Relaxed surfaces of Ba2SnWO6 (R-3)

Miller indices refer to the conventional cell with roughly a = 6.1 Å, c = 14.8 Å. A slab's termination, or an adsorbate's site, needn't be the most stable one. Unless it was free, the lattice is the bulk crystal's, which may come from another functional.

A (11-20) slab (8 Ba, 24 O, 4 Sn and 4 W atoms), relaxed in r2SCAN with the first 16 atoms held:
40
Lattice="5.989 0 0 -0.3006 8.5701 0 0 0 28.1057" pbc="T T F"
O 2.989 1.89 12.126
W 2.995 0 12.518
Ba 5.893 2.127 12.518
Sn 2.844 4.285 12.518
Ba -0.204 6.443 12.518
O 2.699 6.68 12.911
O 1.443 0.231 13.645
O 4.143 0.318 14.037
O 4.69 3.968 14.068
O 1.401 4.054 14.461
O -0.156 6.176 15.195
Sn 0 0 15.587
Ba 2.941 2.158 15.587
W -0.15 4.285 15.587
Ba 2.748 6.412 15.587
O 5.844 2.395 15.98
O 0.716 4.256 8.264
O 3.36 8.42 8.574
O 3.811 4.136 8.9
Ba 2.353 6.288 9.302
Ba 2.514 1.909 9.373
Sn 5.168 8.349 9.366
W 5.514 4.21 9.553
O 5.191 6.098 9.9
O 5.434 2.39 9.972
O 1.556 8.237 11.098
O 0.675 4.358 11.163
O 4.296 8.418 11.418
O 4.237 4.437 16.688
O 1.868 8.497 16.942
O 0.988 4.618 17.008
O 3.399 1.895 18.134
O 3.342 6.757 18.205
W 3.32 0.075 18.553
Ba 0.331 2.377 18.733
Sn 3.365 4.506 18.74
Ba 0.19 6.568 18.803
O 5.022 0.149 19.206
O 5.173 4.435 19.532
O 2.128 0.029 19.842

A (3-1-21) slab (24 Ba, 72 O, 12 Sn and 12 W atoms), relaxed in r2SCAN with the first 50 atoms held:
120
Lattice="11.9781 0 0 -2.5437 13.2164 0 0 0 27.8339" pbc="T T F"
O 3.301 9.371 11.753
O 9.29 9.371 11.753
O 1.701 3.229 11.88
O 7.69 3.229 11.88
Sn 3.445 11.791 11.927
Sn 9.434 11.791 11.927
O 1.744 7.138 11.974
O 7.733 7.138 11.974
O 0.145 0.995 12.101
O 6.134 0.995 12.101
O 4.444 6.962 12.336
O 10.433 6.962 12.336
Ba 3.049 0.674 12.428
Ba 9.038 0.674 12.428
W 0.15 2.743 12.922
W 6.139 2.743 12.922
Ba 3.241 4.812 13.416
Ba 9.23 4.812 13.416
O -0.698 11.74 13.508
O 5.291 11.74 13.508
O 0.156 4.491 13.743
O 6.145 4.491 13.743
Sn 0.301 6.911 13.917
Sn 6.29 6.911 13.917
O 2.002 11.565 13.87
O 7.991 11.565 13.87
O 4.588 2.257 13.964
O 10.577 2.257 13.964
O 0.445 9.331 14.091
O 6.434 9.331 14.091
O 1.299 2.081 14.326
O 7.288 2.081 14.326
Ba 3.349 9.01 14.418
Ba 9.338 9.01 14.418
W 0.451 11.079 14.912
W 6.44 11.079 14.912
Ba -2.447 13.148 15.406
Ba 3.542 13.148 15.406
O 2.146 6.86 15.498
O 8.135 6.86 15.498
O 0.456 12.826 15.733
O 6.445 12.826 15.733
Sn 3.145 2.03 15.907
Sn 9.134 2.03 15.907
O -1.143 6.684 15.86
O 4.846 6.684 15.86
O -1.1 10.593 15.954
O 4.889 10.593 15.954
O 3.29 4.451 16.081
O 9.279 4.451 16.081
O 1.735 12.305 7.9
O 7.719 12.823 7.892
Sn 0.308 8.458 8.35
O 4.75 12.693 8.328
Ba 3.713 10.282 8.501
O -1.248 12.608 8.521
Ba 9.151 10.515 8.597
O 1.253 3.796 8.904
O 7.16 3.751 8.965
O -0.077 10.396 9
O 6.191 10.686 9.024
W 0.468 12.344 9.119
W 6.422 12.558 9.063
Sn 3.159 3.917 9.262
Ba 6.016 1.566 9.443
Ba 0.167 1.585 9.456
Sn 9.045 3.675 9.494
O 8.23 8.28 9.574
O 1.981 8.354 9.574
O 3.067 0.868 9.74
O -1.041 7.865 9.847
O 4.689 8.051 9.812
O 8.717 0.981 9.915
O 3.17 5.796 10.216
O 9.151 5.719 10.286
Ba 6.183 5.549 10.425
Ba 0.214 5.444 10.581
O 7.523 12.061 10.683
O 1.318 11.824 10.751
W 9.25 7.528 10.889
W 3.309 7.602 10.948
Ba 6.455 9.548 11.388
O 4.971 3.378 11.578
O 10.945 3.357 11.59
Ba 0.316 9.538 11.564
O 7.624 10.464 16.243
Ba 6.274 4.284 16.269
O 1.619 10.444 16.256
Ba 0.136 4.274 16.446
W 3.281 6.219 16.886
W 9.318 6.294 16.945
O 5.273 1.998 17.083
O 11.045 1.761 17.151
Ba 6.377 8.377 17.253
Ba 0.407 8.272 17.409
O 9.417 8.102 17.547
O 3.421 8.025 17.618
O -2.127 12.841 17.918
O 1.901 5.77 18.021
O 7.632 5.957 17.987
O 3.523 12.954 18.094
O 4.609 5.468 18.26
O 10.338 5.541 18.26
Sn 9.523 10.146 18.34
Ba 6.423 12.236 18.378
Ba 0.575 12.256 18.39
Sn 3.431 9.905 18.572
W 6.122 1.478 18.715
W 0.168 1.264 18.771
O 0.399 3.136 18.81
O 6.667 3.426 18.834
O 5.337 10.025 18.93
O -0.57 10.07 18.869
Ba 9.417 3.307 19.237
O 7.838 1.214 19.313
Ba 2.877 3.54 19.333
O 1.84 1.129 19.506
Sn 6.282 5.364 19.484
O 10.85 0.999 19.942
O 4.855 1.517 19.934
